Relaxed structures from a DFT study of ZnMe2 adsorbed on bare Ge(100), with buckled dimers (p(2×2))

They can include metastable forms and reference structures, such as a clean host or a free molecule. Learned potentials proposed many of the starting structures, and made any amorphous part.

A slab (C2Ge56H22Zn), relaxed in r2SCAN+rVV10 with the first 32 atoms held:
81
Lattice="11.3135 0 0 0 11.3135 0 0 0 31" pbc="T T F"
H 3.683 0.842 5.007
H 9.322 0.855 5
H 4.815 1.974 5.007
H 10.459 1.992 5
H 0.855 3.665 5
H 6.498 3.683 5.007
H 1.992 4.802 5
H 7.63 4.815 5.007
H 3.665 6.511 5
H 9.34 6.498 5.007
H 4.802 7.649 5
H 10.472 7.63 5.007
H 0.842 9.34 5.007
H 6.511 9.322 5
H 1.974 10.472 5.007
H 7.649 10.459 5
Ge 2.828 0 5.938
Ge 8.485 0 5.938
Ge 0 2.828 5.938
Ge 5.657 2.828 5.938
Ge 2.828 5.657 5.938
Ge 8.485 5.657 5.938
Ge 0 8.485 5.938
Ge 5.657 8.485 5.938
Ge 1.414 1.414 7.353
Ge 7.071 1.414 7.353
Ge 4.243 4.243 7.353
Ge 9.899 4.243 7.353
Ge 1.414 7.071 7.353
Ge 7.071 7.071 7.353
Ge 4.243 9.899 7.353
Ge 9.899 9.899 7.353
Ge 11.304 0.013 8.759
Ge 8.53 2.784 8.76
Ge 2.785 2.869 8.761
Ge 0.011 5.647 8.758
Ge 5.648 5.667 8.76
Ge 2.872 8.444 8.76
Ge 8.439 8.529 8.761
Ge 5.665 11.302 8.76
Ge 4.222 1.431 10.083
Ge 7.095 4.223 10.076
Ge 9.883 7.095 10.074
Ge 1.441 9.889 10.078
Ge 9.918 1.391 10.266
Ge 1.39 4.258 10.262
Ge 4.263 7.052 10.261
Ge 7.048 9.922 10.266
Ge 2.832 -0.001 11.484
Ge 5.656 2.827 11.456
Ge 8.494 5.658 11.456
Ge 0.004 8.499 11.451
Ge 8.481 0.001 11.726
Ge 11.309 2.827 11.727
Ge 2.826 5.655 11.71
Ge 5.658 8.482 11.725
Ge 4.228 4.094 13.031
Ge 7.245 7.099 13.036
Ge 1.414 7.215 13.019
Ge 1.566 1.449 13.076
Ge 7.089 1.57 13.06
Ge 9.721 4.201 13.052
Ge 9.866 9.739 13.057
Ge 4.087 9.852 13.082
Ge 4.951 0.692 13.853
Ge 6.351 4.98 13.864
Ge 10.605 6.329 13.866
Ge 0.687 10.616 13.851
Ge 3.279 2.412 14.665
Ge 8.04 3.26 14.694
Ge 8.912 8.047 14.685
Ge 2.36 8.894 14.656
H 5 6.773 15.336
H 0.646 4.802 15.555
H 5.194 5.191 16.175
Zn 2.799 5.918 16.203
C 4.708 6.177 16.206
H 0.338 6.442 16.234
C 0.918 5.517 16.34
H 5.075 6.696 17.095
H 0.637 5.065 17.294

A slab (C2Ge56H22Zn), relaxed in r2SCAN+rVV10 with the first 32 atoms held:
81
Lattice="11.3135 0 0 0 11.3135 0 0 0 31" pbc="T T F"
H 3.683 0.842 5.007
H 9.322 0.855 5
H 4.815 1.974 5.007
H 10.459 1.992 5
H 0.855 3.665 5
H 6.498 3.683 5.007
H 1.992 4.802 5
H 7.63 4.815 5.007
H 3.665 6.511 5
H 9.34 6.498 5.007
H 4.802 7.649 5
H 10.472 7.63 5.007
H 0.842 9.34 5.007
H 6.511 9.322 5
H 1.974 10.472 5.007
H 7.649 10.459 5
Ge 2.828 0 5.938
Ge 8.485 0 5.938
Ge 0 2.828 5.938
Ge 5.657 2.828 5.938
Ge 2.828 5.657 5.938
Ge 8.485 5.657 5.938
Ge 0 8.485 5.938
Ge 5.657 8.485 5.938
Ge 1.414 1.414 7.353
Ge 7.071 1.414 7.353
Ge 4.243 4.243 7.353
Ge 9.899 4.243 7.353
Ge 1.414 7.071 7.353
Ge 7.071 7.071 7.353
Ge 4.243 9.899 7.353
Ge 9.899 9.899 7.353
Ge 11.304 0.013 8.76
Ge 8.53 2.784 8.76
Ge 2.785 2.869 8.761
Ge 0.011 5.647 8.759
Ge 5.647 5.667 8.76
Ge 2.872 8.444 8.76
Ge 8.439 8.529 8.761
Ge 5.665 11.302 8.76
Ge 4.221 1.429 10.082
Ge 7.094 4.222 10.076
Ge 9.882 7.094 10.075
Ge 1.439 9.888 10.079
Ge 9.919 1.392 10.266
Ge 1.39 4.258 10.262
Ge 4.264 7.053 10.262
Ge 7.048 9.922 10.266
Ge 2.83 -0.001 11.483
Ge 5.655 2.825 11.455
Ge 8.491 5.658 11.457
Ge 0.004 8.496 11.453
Ge 8.482 0.001 11.726
Ge 11.308 2.828 11.727
Ge 2.827 5.655 11.71
Ge 5.658 8.483 11.726
Ge 4.23 4.094 13.028
Ge 7.245 7.101 13.039
Ge 1.416 7.215 13.023
Ge 1.566 1.45 13.076
Ge 7.09 1.571 13.06
Ge 9.721 4.203 13.051
Ge 9.868 9.74 13.058
Ge 4.087 9.855 13.081
Ge 4.952 0.694 13.853
Ge 6.352 4.981 13.866
Ge 10.607 6.33 13.866
Ge 0.69 10.616 13.852
Ge 3.28 2.415 14.663
Ge 8.042 3.261 14.694
Ge 8.914 8.049 14.687
Ge 2.363 8.895 14.659
H 4.988 6.712 15.365
H 0.62 4.772 15.56
H 5.192 5.118 16.18
Zn 2.795 5.839 16.221
C 4.704 6.101 16.227
H 0.35 6.418 16.24
C 0.907 5.478 16.347
H 5.071 6.608 17.123
H 0.611 5.033 17.301

A slab (C2Ge56H22Zn), relaxed in r2SCAN+rVV10 with the first 32 atoms held:
81
Lattice="11.3135 0 0 0 11.3135 0 0 0 31" pbc="T T F"
H 3.683 0.842 5.007
H 9.322 0.855 5
H 4.815 1.974 5.007
H 10.459 1.992 5
H 0.855 3.665 5
H 6.498 3.683 5.007
H 1.992 4.802 5
H 7.63 4.815 5.007
H 3.665 6.511 5
H 9.34 6.498 5.007
H 4.802 7.649 5
H 10.472 7.63 5.007
H 0.842 9.34 5.007
H 6.511 9.322 5
H 1.974 10.472 5.007
H 7.649 10.459 5
Ge 2.828 0 5.938
Ge 8.485 0 5.938
Ge 0 2.828 5.938
Ge 5.657 2.828 5.938
Ge 2.828 5.657 5.938
Ge 8.485 5.657 5.938
Ge 0 8.485 5.938
Ge 5.657 8.485 5.938
Ge 1.414 1.414 7.353
Ge 7.071 1.414 7.353
Ge 4.243 4.243 7.353
Ge 9.899 4.243 7.353
Ge 1.414 7.071 7.353
Ge 7.071 7.071 7.353
Ge 4.243 9.899 7.353
Ge 9.899 9.899 7.353
Ge 11.304 0.011 8.758
Ge 8.525 2.784 8.762
Ge 2.787 2.872 8.76
Ge 0.01 5.647 8.759
Ge 5.646 5.665 8.76
Ge 2.873 8.439 8.76
Ge 8.441 8.53 8.76
Ge 5.67 11.305 8.759
Ge 4.233 1.441 10.078
Ge 7.088 4.222 10.083
Ge 9.88 7.095 10.076
Ge 1.439 9.883 10.074
Ge 9.914 1.389 10.262
Ge 1.395 4.263 10.261
Ge 4.264 7.047 10.266
Ge 7.048 9.918 10.266
Ge 2.842 0.004 11.451
Ge 5.656 2.833 11.484
Ge 8.485 5.657 11.456
Ge 0.002 8.493 11.455
Ge 11.311 2.825 11.71
Ge 2.825 5.657 11.725
Ge 5.657 8.481 11.726
Ge 8.483 11.308 11.728
Ge 1.556 1.412 13.019
Ge 9.749 4.227 13.03
Ge 1.442 7.244 13.036
Ge 7.105 1.565 13.076
Ge 4.193 4.085 13.082
Ge 7.225 7.087 13.059
Ge 9.857 9.719 13.052
Ge 4.081 9.864 13.057
Ge 4.958 0.686 13.85
Ge 6.346 4.949 13.853
Ge 10.636 6.35 13.862
Ge 0.671 10.604 13.867
Ge 3.236 2.358 14.657
Ge 8.068 3.278 14.665
Ge 8.916 8.039 14.693
Ge 2.39 8.91 14.686
H 1.099 4.992 15.335
H 10.452 0.646 15.542
H 0.775 0.333 16.23
Zn 0.251 2.793 16.206
C 0.513 4.702 16.212
H 10.843 5.191 16.194
C 11.162 0.913 16.333
H 1.047 5.064 17.094
H 10.703 0.625 17.283

A slab (C2Ge56H22Zn), relaxed in r2SCAN+rVV10 with the first 32 atoms held:
81
Lattice="11.3135 0 0 0 11.3135 0 0 0 31" pbc="T T F"
H 3.683 0.842 5.007
H 9.322 0.855 5
H 4.815 1.974 5.007
H 10.459 1.992 5
H 0.855 3.665 5
H 6.498 3.683 5.007
H 1.992 4.802 5
H 7.63 4.815 5.007
H 3.665 6.511 5
H 9.34 6.498 5.007
H 4.802 7.649 5
H 10.472 7.63 5.007
H 0.842 9.34 5.007
H 6.511 9.322 5
H 1.974 10.472 5.007
H 7.649 10.459 5
Ge 2.828 0 5.938
Ge 8.485 0 5.938
Ge 0 2.828 5.938
Ge 5.657 2.828 5.938
Ge 2.828 5.657 5.938
Ge 8.485 5.657 5.938
Ge 0 8.485 5.938
Ge 5.657 8.485 5.938
Ge 1.414 1.414 7.353
Ge 7.071 1.414 7.353
Ge 4.243 4.243 7.353
Ge 9.899 4.243 7.353
Ge 1.414 7.071 7.353
Ge 7.071 7.071 7.353
Ge 4.243 9.899 7.353
Ge 9.899 9.899 7.353
Ge 11.305 0.011 8.76
Ge 8.531 2.785 8.761
Ge 2.785 2.87 8.759
Ge 0.008 5.648 8.76
Ge 5.645 5.667 8.758
Ge 2.872 8.445 8.762
Ge 8.439 8.529 8.76
Ge 5.666 11.3 8.759
Ge 4.216 1.425 10.077
Ge 7.086 4.219 10.074
Ge 9.874 7.091 10.078
Ge 1.434 9.883 10.083
Ge 9.923 1.392 10.266
Ge 1.394 4.262 10.261
Ge 4.267 7.056 10.263
Ge 7.052 9.922 10.266
Ge 2.824 0.002 11.483
Ge 5.652 2.814 11.451
Ge 8.474 5.656 11.457
Ge 0.001 8.486 11.457
Ge -0.001 2.833 11.724
Ge 2.831 5.659 11.71
Ge 5.663 8.486 11.729
Ge 8.49 11.311 11.726
Ge 4.244 4.1 13.019
Ge 9.726 4.217 13.033
Ge 1.43 7.221 13.03
Ge 1.569 1.461 13.081
Ge 7.108 1.575 13.055
Ge 7.249 7.114 13.058
Ge 9.883 9.743 13.061
Ge 4.091 9.866 13.074
Ge 4.974 0.697 13.85
Ge 6.367 4.983 13.867
Ge 10.622 6.332 13.867
Ge 0.707 10.621 13.853
Ge 3.299 2.417 14.653
Ge 8.062 3.267 14.682
Ge 8.932 8.054 14.698
Ge 2.381 8.902 14.665
H 0.68 4.513 15.261
H 5.048 6.422 15.663
H 0.521 6.075 16.144
C 0.967 5.071 16.157
Zn 2.886 5.263 16.206
H 5.357 4.756 16.272
C 4.761 5.668 16.406
H 0.561 4.538 17.02
H 5.015 6.079 17.387

A slab (C2Ge56H22Zn), relaxed in r2SCAN+rVV10 with the first 32 atoms held:
81
Lattice="11.3135 0 0 0 11.3135 0 0 0 31" pbc="T T F"
H 3.683 0.842 5.007
H 9.322 0.855 5
H 4.815 1.974 5.007
H 10.459 1.992 5
H 0.855 3.665 5
H 6.498 3.683 5.007
H 1.992 4.802 5
H 7.63 4.815 5.007
H 3.665 6.511 5
H 9.34 6.498 5.007
H 4.802 7.649 5
H 10.472 7.63 5.007
H 0.842 9.34 5.007
H 6.511 9.322 5
H 1.974 10.472 5.007
H 7.649 10.459 5
Ge 2.828 0 5.938
Ge 8.485 0 5.938
Ge 0 2.828 5.938
Ge 5.657 2.828 5.938
Ge 2.828 5.657 5.938
Ge 8.485 5.657 5.938
Ge 0 8.485 5.938
Ge 5.657 8.485 5.938
Ge 1.414 1.414 7.353
Ge 7.071 1.414 7.353
Ge 4.243 4.243 7.353
Ge 9.899 4.243 7.353
Ge 1.414 7.071 7.353
Ge 7.071 7.071 7.353
Ge 4.243 9.899 7.353
Ge 9.899 9.899 7.353
Ge 11.303 0.013 8.757
Ge 8.523 2.788 8.754
Ge 2.784 2.873 8.759
Ge 0.006 5.657 8.764
Ge 5.65 5.66 8.765
Ge 2.876 8.438 8.756
Ge 8.444 8.527 8.765
Ge 5.671 11.295 8.758
Ge 4.242 1.443 10.067
Ge 7.109 4.226 10.091
Ge 9.873 7.09 10.098
Ge 1.435 9.875 10.069
Ge 9.91 1.395 10.25
Ge 1.393 4.268 10.26
Ge 4.263 7.052 10.261
Ge 7.044 9.91 10.27
Ge 2.836 0.009 11.43
Ge 5.64 2.845 11.456
Ge 8.464 5.689 11.487
Ge 0.007 8.498 11.475
Ge 8.472 0.013 11.715
Ge 11.263 2.869 11.702
Ge 2.821 5.665 11.72
Ge 5.674 8.453 11.736
Ge 1.457 1.377 12.974
Ge 4.343 4.206 13.005
Ge 4.067 9.843 13.021
Ge 7.135 1.624 13.053
Ge 9.701 4.22 13.082
Ge 7.172 7.006 13.082
Ge 1.427 7.218 13.07
Ge 9.817 9.734 13.062
Ge 5.068 0.602 13.795
Ge 10.581 6.36 13.83
Ge 0.644 10.563 13.859
Ge 3.328 2.333 14.257
Ge 6.214 5.102 14.322
Ge 8.877 8.022 14.639
Ge 8.018 3.294 14.721
Ge 2.389 8.922 14.671
H 4.711 6.404 15.949
C 5.534 5.701 16.082
Zn 2.985 2.821 16.536
H 6.337 6.191 16.634
H 5.187 4.844 16.662
C 2.723 3.295 18.379
H 2.494 4.359 18.467
H 1.898 2.725 18.81
H 3.626 3.088 18.958

A slab (C2Ge56H22Zn), relaxed in r2SCAN+rVV10 with the first 32 atoms held:
81
Lattice="11.3135 0 0 0 11.3135 0 0 0 31" pbc="T T F"
H 3.683 0.842 5.007
H 9.322 0.855 5
H 4.815 1.974 5.007
H 10.459 1.992 5
H 0.855 3.665 5
H 6.498 3.683 5.007
H 1.992 4.802 5
H 7.63 4.815 5.007
H 3.665 6.511 5
H 9.34 6.498 5.007
H 4.802 7.649 5
H 10.472 7.63 5.007
H 0.842 9.34 5.007
H 6.511 9.322 5
H 1.974 10.472 5.007
H 7.649 10.459 5
Ge 2.828 0 5.938
Ge 8.485 0 5.938
Ge 0 2.828 5.938
Ge 5.657 2.828 5.938
Ge 2.828 5.657 5.938
Ge 8.485 5.657 5.938
Ge 0 8.485 5.938
Ge 5.657 8.485 5.938
Ge 1.414 1.414 7.353
Ge 7.071 1.414 7.353
Ge 4.243 4.243 7.353
Ge 9.899 4.243 7.353
Ge 1.414 7.071 7.353
Ge 7.071 7.071 7.353
Ge 4.243 9.899 7.353
Ge 9.899 9.899 7.353
Ge 11.304 0.014 8.758
Ge 8.524 2.788 8.76
Ge 2.785 2.872 8.762
Ge 0.015 5.642 8.76
Ge 5.643 5.666 8.759
Ge 2.869 8.446 8.76
Ge 8.448 8.522 8.755
Ge 5.663 11.307 8.765
Ge 4.218 1.439 10.092
Ge 7.087 4.226 10.079
Ge 9.883 7.088 10.074
Ge 1.431 9.883 10.078
Ge 9.925 1.403 10.261
Ge 1.399 4.258 10.271
Ge 4.254 7.045 10.261
Ge 7.057 9.913 10.255
Ge 8.513 5.624 11.441
Ge 0.033 8.457 11.441
Ge 5.668 2.824 11.476
Ge 2.833 11.302 11.476
Ge 8.486 0 11.707
Ge 11.303 2.836 11.735
Ge 2.821 5.667 11.735
Ge 5.657 8.484 11.708
Ge 9.774 4.281 13.042
Ge 7.179 7.016 13.003
Ge 1.376 7.197 13.042
Ge 9.953 9.791 13.003
Ge 1.571 1.45 13.064
Ge 7.112 1.557 13.073
Ge 4.205 4.085 13.065
Ge 4.099 9.858 13.073
Ge 4.968 0.689 13.856
Ge 6.366 4.885 13.856
Ge 0.771 10.604 13.856
Ge 10.865 6.105 14.292
Ge 9.093 7.877 14.297
Ge 8.112 3.259 14.646
Ge 2.397 8.859 14.645
Ge 3.271 2.384 14.669
H 7.771 9.204 16.036
C 8.54 8.434 16.103
Zn 0.2 5.452 16.465
H 8.142 7.574 16.643
H 9.402 8.831 16.639
H 1.291 3.908 18.124
C 0.776 4.868 18.205
H 1.465 5.591 18.645
H 11.237 4.748 18.877

A slab (C2Ge56H22Zn), relaxed in r2SCAN+rVV10 with the first 32 atoms held:
81
Lattice="11.3135 0 0 0 11.3135 0 0 0 31" pbc="T T F"
H 3.683 0.842 5.007
H 9.322 0.855 5
H 4.815 1.974 5.007
H 10.459 1.992 5
H 0.855 3.665 5
H 6.498 3.683 5.007
H 1.992 4.802 5
H 7.63 4.815 5.007
H 3.665 6.511 5
H 9.34 6.498 5.007
H 4.802 7.649 5
H 10.472 7.63 5.007
H 0.842 9.34 5.007
H 6.511 9.322 5
H 1.974 10.472 5.007
H 7.649 10.459 5
Ge 2.828 0 5.938
Ge 8.485 0 5.938
Ge 0 2.828 5.938
Ge 5.657 2.828 5.938
Ge 2.828 5.657 5.938
Ge 8.485 5.657 5.938
Ge 0 8.485 5.938
Ge 5.657 8.485 5.938
Ge 1.414 1.414 7.353
Ge 7.071 1.414 7.353
Ge 4.243 4.243 7.353
Ge 9.899 4.243 7.353
Ge 1.414 7.071 7.353
Ge 7.071 7.071 7.353
Ge 4.243 9.899 7.353
Ge 9.899 9.899 7.353
Ge 11.309 0.004 8.761
Ge 8.523 2.791 8.757
Ge 2.787 2.869 8.758
Ge 0.015 5.649 8.762
Ge 5.642 5.672 8.758
Ge 2.875 8.439 8.764
Ge 8.444 8.527 8.758
Ge 5.665 11.298 8.761
Ge 4.222 1.431 10.077
Ge 7.086 4.229 10.072
Ge 9.882 7.092 10.078
Ge 1.44 9.874 10.089
Ge 9.918 1.396 10.25
Ge 1.41 4.271 10.264
Ge 4.263 7.051 10.276
Ge 7.043 9.904 10.264
Ge 5.615 2.863 11.437
Ge 8.45 5.699 11.438
Ge 2.826 0.007 11.475
Ge 11.308 8.489 11.476
Ge 0.006 2.828 11.7
Ge 2.845 5.645 11.747
Ge 5.668 8.469 11.748
Ge 8.486 11.308 11.699
Ge 7.03 1.536 12.974
Ge 9.777 4.283 12.974
Ge 1.56 1.454 13.065
Ge 4.279 4.099 13.066
Ge 7.214 7.035 13.067
Ge 1.453 7.23 13.069
Ge 9.859 9.754 13.066
Ge 4.083 9.862 13.069
Ge 4.908 0.704 13.848
Ge 10.61 6.405 13.847
Ge 0.681 10.633 13.862
Ge 6.137 5.176 14.284
Ge 7.924 3.388 14.356
Ge 3.26 2.423 14.656
Ge 8.892 8.054 14.656
Ge 2.378 8.936 14.681
Zn 9.201 2.139 15.883
C 5.65 5.654 16.129
H 4.882 6.428 16.1
H 0.13 1.198 16.53
H 10.2 11.237 16.533
H 5.258 4.779 16.647
H 6.523 6.035 16.658
C 10.413 0.96 16.808
H 10.32 1.052 17.892
